Relaxed structures: P42/mnm FeF2(101) on P42/mnm TiO2(101)

1 cell of FeF2(101) on 1 of TiO2(101), with [010] along [010]; the film is strained by −0.7% and −4.1% in the plane and +2.6% along its normal. The learned potential PET-MAD placed the film on the substrate, for up to three pairs of terminations. DFT then relaxed up to 6 Å on each side of the interface, with the rest of the substrate held and the rest of the film rigid, and the same atoms of each slab alone.

The interface (36 F, 18 Fe, 32 O and 16 Ti atoms), relaxed in r2SCAN+rVV10:
102
Lattice="4.5875 0 0 0 5.4581 0 0 0 57.6" pbc="T T F"
O 0.961 1.795 7.215
O 1.33 4.523 7.215
Ti 0.228 0.342 8.02
Ti 2.066 3.07 8.02
O 3.197 1.435 8.659
O 3.683 4.165 8.661
O 0.923 0.213 9.692
O 1.37 2.943 9.692
Ti 2.401 1.361 10.372
Ti 4.48 4.089 10.37
O 3.674 2.569 11.161
O 3.206 5.298 11.161
O 1.404 1.347 12.13
O 0.891 4.076 12.131
Ti 0 2.554 12.898
Ti 2.294 5.283 12.898
O 3.689 0.998 13.654
O 3.192 3.727 13.654
O 0.898 2.507 14.627
O 1.396 5.237 14.627
Ti 0 0.952 15.383
Ti 2.294 3.681 15.383
O 3.192 2.125 16.14
O 3.689 4.854 16.14
O 0.898 0.905 17.113
O 1.396 3.634 17.113
Ti 2.294 2.078 17.869
Ti 0 4.807 17.869
O 3.192 0.522 18.625
O 3.689 3.251 18.625
O 1.396 2.032 19.599
O 0.898 4.761 19.599
Ti 2.294 0.476 20.355
Ti 0 3.205 20.355
O 3.684 1.663 21.129
O 3.197 4.392 21.129
O 1.367 0.417 22.071
O 0.927 3.146 22.07
Ti 0.047 1.631 22.838
Ti 2.247 4.361 22.838
O 3.63 0.1 23.596
O 3.252 2.829 23.596
O 0.982 1.524 24.523
O 1.313 4.253 24.523
Ti 2.39 2.576 25.235
Ti 4.492 5.305 25.235
O 3.431 1.353 26.078
O 3.45 4.082 26.077
F 0.991 0.101 26.978
F 1.304 2.83 26.978
Fe 4.482 1.703 27.78
Fe 2.401 4.432 27.78
F 3.336 0.485 28.802
F 3.547 3.214 28.802
F 1.319 4.564 29.65
F 0.976 1.834 29.651
Fe 2.274 0.702 30.579
Fe 0.022 3.431 30.579
F 3.283 2.284 31.474
F 3.597 5.01 31.475
F 1.315 0.949 32.465
F 0.979 3.677 32.465
Fe 2.294 2.513 33.333
Fe 0 5.242 33.333
F 3.609 1.348 34.203
F 3.275 4.076 34.202
F 0.979 0.086 35.236
F 1.315 2.816 35.235
Fe 0 1.652 36.104
Fe 2.294 4.38 36.104
F 3.275 0.485 36.972
F 3.609 3.216 36.974
F 0.979 1.953 38.006
F 1.315 4.684 38.006
Fe 2.294 0.789 38.874
Fe 0 3.519 38.874
F 3.275 2.353 39.743
F 3.609 5.083 39.744
F 1.315 1.093 40.776
F 0.979 3.821 40.777
Fe 2.294 2.657 41.645
Fe 0 5.386 41.645
F 3.609 1.492 42.515
F 3.275 4.22 42.513
F 0.979 0.23 43.547
F 1.315 2.96 43.547
Fe 0 1.796 44.415
Fe 2.294 4.524 44.415
F 3.275 0.629 45.284
F 3.609 3.36 45.285
F 0.936 1.913 46.248
F 1.362 4.639 46.249
Fe 2.265 0.742 47.102
Fe 0.031 3.472 47.104
F 3.199 2.338 47.864
F 3.685 5.07 47.865
F 1.405 0.843 49
F 0.897 3.573 49.001
Fe 2.433 2.474 49.723
Fe 4.457 5.203 49.726
F 3.722 1.302 50.558
F 3.166 4.03 50.556

The strained slab of P42/mnm FeF2(101) alone (36 F and 18 Fe atoms), relaxed in r2SCAN+rVV10:
54
Lattice="4.5875 0 0 0 5.4581 0 0 0 38.4" pbc="T T F"
F 1.43 2.558 7.332
F 0.867 5.287 7.331
Fe 0.112 1.453 8.161
Fe 2.186 4.182 8.161
F 3.194 0.447 8.943
F 3.692 3.177 8.942
F 0.902 1.696 10.077
F 1.398 4.425 10.078
Fe 2.314 0.613 10.891
Fe 4.573 3.342 10.891
F 3.234 2.227 11.771
F 3.653 4.956 11.77
F 1.316 0.757 12.791
F 0.98 3.486 12.791
Fe 2.295 2.321 13.659
Fe 0.001 5.051 13.659
F 3.61 1.157 14.529
F 3.275 3.885 14.528
F 1.316 2.625 15.561
F 0.98 5.353 15.562
Fe 0.001 1.46 16.43
Fe 2.295 4.189 16.43
F 3.275 0.294 17.299
F 3.61 3.025 17.3
F 0.98 1.762 18.332
F 1.316 4.492 18.332
Fe 2.295 0.598 19.201
Fe 0.001 3.328 19.2
F 3.275 2.162 20.069
F 3.61 4.892 20.07
F 1.316 0.902 21.102
F 0.98 3.63 21.103
Fe 2.295 2.466 21.971
Fe 0.001 5.195 21.971
F 3.61 1.301 22.841
F 3.275 4.029 22.84
F 0.98 0.039 23.873
F 1.316 2.769 23.873
Fe 0.001 1.605 24.741
Fe 2.295 4.333 24.742
F 3.275 0.438 25.61
F 3.61 3.169 25.611
F 0.937 1.722 26.575
F 1.363 4.448 26.575
Fe 2.266 0.551 27.428
Fe 0.032 3.281 27.43
F 3.2 2.147 28.19
F 3.686 4.879 28.191
F 1.405 0.652 29.326
F 0.898 3.382 29.327
Fe 2.434 2.283 30.049
Fe 4.457 5.012 30.052
F 3.722 1.111 30.884
F 3.166 3.839 30.882
